Relaxed structures: I4/mmm Pa(110) on Im-3m Fe(110)

5 cells of Pa(110) on 8 of Fe(110), with [1-10] along [001]; the film is strained by +3.2% and +1.6% in the plane and −2.2% along its normal. The learned potential PET-MAD placed the film on the substrate, for up to three pairs of terminations. DFT then relaxed up to 6 Å on each side of the interface, with the rest of the substrate held and the rest of the film rigid, and the same atoms of each slab alone.

The strained slab of I4/mmm Pa(110) alone (Pa25), relaxed in r2SCAN+rVV10:
25
Lattice="-3.2966 -4.6621 0 4.9449 -6.9932 0 0 0 24" pbc="T T F"
Pa 2.13 -10.063 6.729
Pa -0.507 -8.197 6.729
Pa 2.461 -6.8 6.728
Pa -0.177 -4.935 6.729
Pa 0.153 -1.671 6.728
Pa 0.829 -9.143 9.301
Pa 3.795 -7.744 9.303
Pa 1.158 -5.88 9.303
Pa -1.48 -4.015 9.302
Pa 1.488 -2.616 9.302
Pa 2.138 -10.088 12.008
Pa -0.499 -8.223 12.008
Pa 2.468 -6.824 12.008
Pa -0.17 -4.96 12.008
Pa 0.16 -1.696 12.008
Pa 0.954 -9.241 14.69
Pa 3.92 -7.842 14.69
Pa 1.283 -5.977 14.69
Pa -1.354 -4.112 14.69
Pa 1.613 -2.714 14.69
Pa 2.008 -9.988 17.27
Pa -0.629 -8.123 17.27
Pa 2.338 -6.725 17.27
Pa -0.3 -4.86 17.27
Pa 0.03 -1.596 17.27
